Relaxed structures from a DFT study of these cases:
- (cyclopentadienyl)tris(dimethylamido)hafnium adsorbed on a full inhibitor layer of (dimethylamino)trimethylsilane (bound by SiMe3(NMe2) → SiC5H14N* + ½ H2; 1.9 per nm²), less one molecule per cell, on bare Ru(0001)
- the reaction [C5H14NSi]* + HfCp(NMe2)3 → NMe2* + [C5H14NSi]Hf(C5H5)(NMe2)2* (HfCp(NMe2)3 = (cyclopentadienyl)tris(dimethylamido)hafnium) at a full inhibitor layer of (dimethylamino)trimethylsilane (bound by SiMe3(NMe2) → SiC5H14N* + ½ H2; 1.9 per nm²) on bare Ru(0001)
- the reaction HfCp(NMe2)3 → C11H22HfN3* + H* (by C-H scission; HfCp(NMe2)3 = (cyclopentadienyl)tris(dimethylamido)hafnium) at a full inhibitor layer of (dimethylamino)trimethylsilane (bound by SiMe3(NMe2) → SiC5H14N* + ½ H2; 1.9 per nm²), less one molecule per cell, on bare Ru(0001)
- the reaction HfCp(NMe2)3 → C11H22HfN3* + H* (by C-H scission; HfCp(NMe2)3 = (cyclopentadienyl)tris(dimethylamido)hafnium) at a full inhibitor layer of (dimethylamino)trimethylsilane (bound by SiMe3(NMe2) → SiC5H14N* + ½ H2; 1.9 per nm²) on bare Ru(0001)
- the reaction HfCp(NMe2)3 → Hf(C5H5)(NMe2)2* + NMe2* (HfCp(NMe2)3 = (cyclopentadienyl)tris(dimethylamido)hafnium) at a full inhibitor layer of (dimethylamino)trimethylsilane (bound by SiMe3(NMe2) → SiC5H14N* + ½ H2; 1.9 per nm²) on bare Ru(0001)
- (cyclopentadienyl)tris(dimethylamido)hafnium adsorbed on a full inhibitor layer of (dimethylamino)trimethylsilane (bound by SiMe3(NMe2) → SiC5H14N* + ½ H2; 1.9 per nm²) on bare Ru(0001)

They can include metastable forms and reference structures, such as a clean host or a free molecule. Learned potentials proposed many of the starting structures, and made any amorphous part.

A slab (C21H51HfN5Ru100Si2), relaxed in r2SCAN+rVV10 with the first 50 atoms held:
180
Lattice="13.485 0 0 -6.7425 11.6784 0 0 0 27.5" pbc="T T F"
Ru 0 1.557 6
Ru 2.697 1.557 6
Ru 5.394 1.557 6
Ru 8.091 1.557 6
Ru 10.788 1.557 6
Ru -1.349 3.893 6
Ru 1.348 3.893 6
Ru 4.045 3.893 6
Ru 6.742 3.893 6
Ru 9.439 3.893 6
Ru -2.697 6.229 6
Ru 0 6.229 6
Ru 2.697 6.229 6
Ru 5.394 6.229 6
Ru 8.091 6.229 6
Ru -4.046 8.564 6
Ru -1.349 8.564 6
Ru 1.348 8.564 6
Ru 4.045 8.564 6
Ru 6.742 8.564 6
Ru -5.394 10.9 6
Ru -2.697 10.9 6
Ru 0 10.9 6
Ru 2.697 10.9 6
Ru 5.394 10.9 6
Ru 1.348 0.779 8.126
Ru 4.045 0.779 8.126
Ru 6.742 0.779 8.126
Ru 9.439 0.779 8.126
Ru 12.136 0.779 8.126
Ru 0 3.114 8.126
Ru 2.697 3.114 8.126
Ru 5.394 3.114 8.126
Ru 8.091 3.114 8.126
Ru 10.788 3.114 8.126
Ru -1.349 5.45 8.126
Ru 1.348 5.45 8.126
Ru 4.045 5.45 8.126
Ru 6.742 5.45 8.126
Ru 9.439 5.45 8.126
Ru -2.697 7.786 8.126
Ru 0 7.786 8.126
Ru 2.697 7.786 8.126
Ru 5.394 7.786 8.126
Ru 8.091 7.786 8.126
Ru -4.046 10.121 8.126
Ru -1.349 10.121 8.126
Ru 1.348 10.121 8.126
Ru 4.045 10.121 8.126
Ru 6.742 10.121 8.126
Ru 5.396 1.546 10.24
Ru 2.694 1.56 10.227
Ru 10.788 1.556 10.238
Ru -1.343 3.891 10.247
Ru 6.737 3.897 10.231
Ru -2.698 6.228 10.248
Ru 0.004 6.225 10.232
Ru -4.062 8.559 10.247
Ru 4.058 8.556 10.24
Ru 0.019 10.89 10.224
Ru 2.692 10.891 10.247
Ru 5.397 10.9 10.245
Ru 0.006 1.569 10.258
Ru 8.083 1.556 10.259
Ru 1.337 3.892 10.256
Ru 4.051 3.887 10.256
Ru 9.441 3.896 10.252
Ru 2.697 6.229 10.264
Ru 5.403 6.244 10.259
Ru 8.086 6.246 10.262
Ru 6.738 8.544 10.287
Ru -1.35 8.563 10.255
Ru 1.352 8.571 10.256
Ru -5.397 10.907 10.255
Ru -2.707 10.898 10.251
Ru 3.993 0.78 12.299
Ru 9.465 0.788 12.285
Ru 12.106 0.766 12.266
Ru 2.674 3.112 12.285
Ru 8.12 3.101 12.279
Ru 10.758 3.117 12.282
Ru 4.01 5.404 12.296
Ru 9.483 5.428 12.267
Ru -1.356 5.477 12.277
Ru 1.35 5.476 12.28
Ru -0.006 7.74 12.285
Ru -2.664 7.779 12.276
Ru 2.667 7.79 12.303
Ru -4.028 10.137 12.281
Ru -1.347 10.121 12.319
Ru 6.743 10.138 12.27
Ru 4.028 10.16 12.278
Ru 1.334 0.775 12.366
Ru 6.761 0.752 12.359
Ru -0.039 3.143 12.395
Ru 5.348 3.178 12.36
Ru 6.799 5.418 12.365
Ru 1.323 10.131 12.375
Ru 5.351 7.821 12.464
Ru 8.144 7.788 12.467
H 5.347 1.604 13.303
C 0.096 10.74 14.021
H -1.039 10.437 14.131
H 6.799 0.194 14.241
C 5.315 4.228 14.24
H 7.599 2.98 14.308
H 2.767 8.193 14.289
N 6.611 4.867 14.428
H 4.51 4.999 14.362
H 4.163 10.107 14.443
C 1.072 0.634 14.495
H 11.055 3.348 14.548
H -2.823 7.553 14.523
H -3.921 9.73 14.513
H 2.77 3.674 14.62
N 8.562 7.866 14.643
N 4.876 8.099 14.592
N -0.315 3.266 14.707
H 9.708 6.078 14.744
H 0.204 0.012 14.754
H 11.719 1.719 14.826
H -1.012 5.263 14.769
H 3.398 6.576 14.819
H 5.905 9.94 14.794
H 1.963 0.122 14.882
H 9.12 0.414 14.909
C 7.57 3.904 14.943
H 0.744 5.095 14.891
C 3.529 7.65 14.922
H -5.647 9.825 14.927
H 5.108 3.49 15.024
H 8.574 4.321 14.997
Hf 6.649 6.923 14.99
C -3.721 7.134 15.03
C 4.927 9.502 14.989
C 11.834 2.774 15.087
H 0.724 7.723 15.057
C -4.745 9.242 15.082
C -0.205 4.65 15.199
Si 0.944 2.192 15.44
C 2.534 3.145 15.554
H 3.347 2.441 15.749
H -0.862 8.041 15.744
Si 0.454 10.106 15.754
H 7.267 3.534 15.933
H 3.236 7.968 15.931
C 0.204 8.257 15.858
C 9.303 0.186 15.966
H 4.669 9.623 16.049
H 10.39 0.213 16.121
H -3.532 7.209 16.111
H -4.458 9.304 16.141
H 11.651 2.906 16.163
H -0.292 4.691 16.297
N 2.045 10.553 16.306
H 2.516 3.888 16.358
H -1.851 10.692 16.509
H 8.867 0.995 16.58
H 0.52 7.846 16.821
H 6.016 0.318 16.886
C -0.84 10.908 16.868
H 5.713 4.646 17.075
C 0.412 1.834 17.215
H 8.341 5.259 17.224
C 6.138 5.634 17.177
C 7.517 5.955 17.243
H -0.452 1.168 17.265
C 5.407 6.829 17.266
H 4.333 6.907 17.273
C 7.622 7.351 17.398
C 6.329 7.902 17.388
H 8.538 7.905 17.521
H 6.09 8.947 17.511
H 1.24 1.33 17.723
C 2.379 10.201 17.675
H 0.181 2.734 17.793
H 3.468 10.197 17.813
H 2.011 9.203 17.923
H -0.771 10.551 17.9
H 1.964 10.907 18.413

A slab (C21H51HfN5Ru100Si2), relaxed in r2SCAN+rVV10 with the first 50 atoms held:
180
Lattice="13.485 0 0 -6.7425 11.6784 0 0 0 27.5" pbc="T T F"
Ru 0 1.557 6
Ru 2.697 1.557 6
Ru 5.394 1.557 6
Ru 8.091 1.557 6
Ru 10.788 1.557 6
Ru -1.349 3.893 6
Ru 1.348 3.893 6
Ru 4.045 3.893 6
Ru 6.742 3.893 6
Ru 9.439 3.893 6
Ru -2.697 6.229 6
Ru 0 6.229 6
Ru 2.697 6.229 6
Ru 5.394 6.229 6
Ru 8.091 6.229 6
Ru -4.046 8.564 6
Ru -1.349 8.564 6
Ru 1.348 8.564 6
Ru 4.045 8.564 6
Ru 6.742 8.564 6
Ru -5.394 10.9 6
Ru -2.697 10.9 6
Ru 0 10.9 6
Ru 2.697 10.9 6
Ru 5.394 10.9 6
Ru 1.348 0.779 8.126
Ru 4.045 0.779 8.126
Ru 6.742 0.779 8.126
Ru 9.439 0.779 8.126
Ru 12.136 0.779 8.126
Ru 0 3.114 8.126
Ru 2.697 3.114 8.126
Ru 5.394 3.114 8.126
Ru 8.091 3.114 8.126
Ru 10.788 3.114 8.126
Ru -1.349 5.45 8.126
Ru 1.348 5.45 8.126
Ru 4.045 5.45 8.126
Ru 6.742 5.45 8.126
Ru 9.439 5.45 8.126
Ru -2.697 7.786 8.126
Ru 0 7.786 8.126
Ru 2.697 7.786 8.126
Ru 5.394 7.786 8.126
Ru 8.091 7.786 8.126
Ru -4.046 10.121 8.126
Ru -1.349 10.121 8.126
Ru 1.348 10.121 8.126
Ru 4.045 10.121 8.126
Ru 6.742 10.121 8.126
Ru 5.396 1.546 10.243
Ru 2.695 1.575 10.22
Ru 10.789 1.561 10.232
Ru -1.35 3.888 10.249
Ru 4.04 3.89 10.241
Ru 6.741 3.902 10.228
Ru 0.005 6.223 10.242
Ru -4.058 8.56 10.242
Ru 4.056 8.557 10.24
Ru -5.404 10.887 10.243
Ru 0.021 10.89 10.222
Ru 2.689 10.893 10.245
Ru 5.396 10.9 10.246
Ru -0.006 1.566 10.252
Ru 8.085 1.557 10.26
Ru 1.338 3.895 10.259
Ru 9.441 3.898 10.251
Ru -2.699 6.228 10.25
Ru 2.695 6.229 10.263
Ru 5.403 6.247 10.259
Ru 8.087 6.25 10.261
Ru 6.739 8.547 10.277
Ru -1.35 8.563 10.259
Ru 1.351 8.57 10.257
Ru -2.702 10.9 10.259
Ru 1.36 0.761 12.3
Ru 3.993 0.787 12.312
Ru 9.467 0.804 12.283
Ru 12.121 0.761 12.274
Ru 2.652 3.088 12.346
Ru 8.12 3.108 12.282
Ru 10.747 3.119 12.281
Ru 5.366 3.194 12.336
Ru 4.015 5.397 12.298
Ru 9.48 5.427 12.27
Ru -1.354 5.465 12.285
Ru 1.347 5.472 12.291
Ru -0.008 7.733 12.292
Ru -2.666 7.778 12.28
Ru 2.669 7.788 12.304
Ru -4.03 10.126 12.275
Ru -1.347 10.116 12.317
Ru 4.024 10.161 12.271
Ru 6.745 10.161 12.27
Ru 6.784 0.747 12.361
Ru -0.056 3.132 12.387
Ru 6.79 5.434 12.362
Ru 1.326 10.124 12.375
Ru 5.357 7.839 12.451
Ru 8.139 7.815 12.48
H 5.441 1.624 13.267
C 0.092 10.732 14.009
C 2.385 1.829 14.097
H -1.048 10.432 14.12
H 6.8 0.191 14.224
H 1.66 0.924 14.178
C 5.25 4.261 14.197
H 7.539 3.022 14.322
H 4.442 5.046 14.278
H 2.8 8.279 14.263
N 6.542 4.903 14.429
H 4.174 10.198 14.416
H 3.313 1.408 14.54
H -2.853 7.635 14.527
N 4.907 8.198 14.574
H -3.899 9.812 14.557
H 11.443 1.995 14.717
N -0.213 3.048 14.736
N 8.535 7.971 14.654
H 5.926 10.059 14.719
H 12.879 0.959 14.792
H 9.662 6.176 14.784
H 3.453 6.676 14.829
H 9.065 0.465 14.929
H -1.902 4.291 14.902
H -0.362 5.16 14.939
H 1.976 5.281 14.945
C 3.564 7.751 14.908
C 4.96 9.607 14.948
H -5.634 9.968 14.892
H 4.992 3.545 14.994
C 7.493 3.939 14.961
H 8.495 4.358 15.033
Hf 6.638 6.977 14.981
C -3.751 7.235 15.048
C -4.759 9.353 15.094
C -1.041 1.898 15.154
H 0.841 7.703 15.183
Si 1.485 2.881 15.34
C -0.873 4.257 15.278
H -0.83 8.032 15.6
Si 0.442 10.109 15.749
C 2.106 4.581 15.776
H 7.174 3.567 15.945
H 3.265 8.083 15.911
C 0.205 8.261 15.873
C 9.261 0.222 15.981
H 3.168 4.543 16.03
H 4.723 9.741 16.012
H 10.348 0.261 16.125
H -3.552 7.332 16.126
H 12.347 1.852 16.248
H -4.517 9.406 16.165
N 2.025 10.575 16.303
H -0.898 4.237 16.378
H -1.877 10.644 16.51
H 8.82 1.015 16.611
H 1.567 4.966 16.647
H 5.95 0.32 16.825
H 1.144 0.896 16.85
C -0.869 10.906 16.847
H 0.366 7.888 16.889
C 1.454 1.936 16.97
H 5.686 4.701 17.066
H 8.31 5.323 17.218
C 6.106 5.69 17.168
C 7.484 6.017 17.235
C 5.369 6.882 17.26
H 4.294 6.952 17.264
H 2.468 1.927 17.381
C 7.582 7.413 17.397
C 6.286 7.958 17.387
H 8.495 7.97 17.526
H 6.04 9.001 17.514
H 0.806 2.4 17.72
C 2.377 10.199 17.66
H 3.468 10.212 17.789
H 2.03 9.189 17.887
H -0.777 10.589 17.89
H 1.956 10.88 18.419

A slab (C10H28N2Ru100Si2), relaxed in r2SCAN+rVV10 with the first 50 atoms held:
142
Lattice="13.485 0 0 -6.7425 11.6784 0 0 0 25" pbc="T T F"
Ru 0 1.557 6
Ru 2.697 1.557 6
Ru 5.394 1.557 6
Ru 8.091 1.557 6
Ru 10.788 1.557 6
Ru -1.349 3.893 6
Ru 1.348 3.893 6
Ru 4.045 3.893 6
Ru 6.742 3.893 6
Ru 9.439 3.893 6
Ru -2.697 6.229 6
Ru 0 6.229 6
Ru 2.697 6.229 6
Ru 5.394 6.229 6
Ru 8.091 6.229 6
Ru -4.046 8.564 6
Ru -1.349 8.564 6
Ru 1.348 8.564 6
Ru 4.045 8.564 6
Ru 6.742 8.564 6
Ru -5.394 10.9 6
Ru -2.697 10.9 6
Ru 0 10.9 6
Ru 2.697 10.9 6
Ru 5.394 10.9 6
Ru 1.348 0.779 8.126
Ru 4.045 0.779 8.126
Ru 6.742 0.779 8.126
Ru 9.439 0.779 8.126
Ru 12.136 0.779 8.126
Ru 0 3.114 8.126
Ru 2.697 3.114 8.126
Ru 5.394 3.114 8.126
Ru 8.091 3.114 8.126
Ru 10.788 3.114 8.126
Ru -1.349 5.45 8.126
Ru 1.348 5.45 8.126
Ru 4.045 5.45 8.126
Ru 6.742 5.45 8.126
Ru 9.439 5.45 8.126
Ru -2.697 7.786 8.126
Ru 0 7.786 8.126
Ru 2.697 7.786 8.126
Ru 5.394 7.786 8.126
Ru 8.091 7.786 8.126
Ru -4.046 10.121 8.126
Ru -1.349 10.121 8.126
Ru 1.348 10.121 8.126
Ru 4.045 10.121 8.126
Ru 6.742 10.121 8.126
Ru 2.69 1.567 10.215
Ru 1.345 3.894 10.25
Ru 4.046 3.901 10.246
Ru 6.747 3.897 10.245
Ru -0.005 6.222 10.243
Ru 8.094 6.228 10.248
Ru -4.043 8.563 10.248
Ru -1.344 8.575 10.241
Ru 4.04 8.568 10.242
Ru -5.402 10.896 10.247
Ru -0.008 10.888 10.201
Ru -0.007 1.567 10.274
Ru 5.397 1.563 10.262
Ru 8.092 1.551 10.258
Ru 10.789 1.557 10.253
Ru -1.347 3.892 10.258
Ru 9.44 3.893 10.262
Ru -2.698 6.227 10.257
Ru 2.7 6.232 10.25
Ru 5.401 6.227 10.258
Ru 1.352 8.585 10.258
Ru 6.744 8.566 10.252
Ru -2.691 10.904 10.252
Ru 2.686 10.891 10.268
Ru 5.385 10.896 10.261
Ru 1.353 0.76 12.314
Ru 4.01 0.814 12.313
Ru 6.728 0.795 12.323
Ru 9.472 0.828 12.305
Ru 12.124 0.779 12.292
Ru 2.704 3.103 12.326
Ru 5.428 3.148 12.294
Ru 8.101 3.111 12.305
Ru 10.764 3.11 12.304
Ru 4.049 5.434 12.289
Ru 6.749 5.441 12.306
Ru 9.438 5.449 12.302
Ru -1.373 5.482 12.296
Ru 1.371 5.493 12.277
Ru -0.002 7.744 12.292
Ru -2.682 7.805 12.304
Ru 2.671 7.76 12.289
Ru 5.419 7.761 12.29
Ru 8.105 7.788 12.302
Ru -4.033 10.083 12.297
Ru 6.781 10.123 12.285
Ru -0.003 3.161 12.395
Ru -1.409 10.097 12.358
Ru 4.091 10.091 12.406
Ru 1.375 10.104 12.495
C -0.114 10.85 13.734
C 2.554 1.724 13.999
H 6.734 0.343 14.054
H 1.737 0.915 14.181
H 3.471 1.241 14.424
H 4.08 7.684 14.627
N 4.191 9.805 14.61
N 0.181 3.349 14.721
H 5.732 8.357 14.685
Si 2.36 10.046 14.661
H -0.396 10.484 14.73
H 2.79 5.287 14.807
H 0.435 5.464 14.791
H 11.716 2.563 14.912
H -1.246 4.904 14.863
H 6.055 10.722 14.945
H 11.396 0.135 14.983
H -0.464 1.374 15.041
C 4.693 8.493 15.033
H 9.175 0.845 15.227
Si 1.895 2.972 15.235
C -0.221 4.691 15.196
C -0.766 2.383 15.313
H 1.93 7.653 15.33
C 5.009 10.826 15.266
H 3.946 4.234 15.606
C 2.888 4.515 15.574
C 1.714 8.638 15.748
C 2.17 11.592 15.738
H 0.625 8.716 15.813
H 7.872 0.007 16.056
H 4.696 8.408 16.128
H -0.202 4.741 16.295
H -0.8 2.473 16.406
H 4.964 10.723 16.359
H 2.616 4.937 16.547
H 2.778 11.51 16.643
H 1.338 1.115 16.846
H 2.121 8.689 16.764
C 1.812 2.096 16.897
H 2.838 1.949 17.248
H 1.295 2.688 17.657
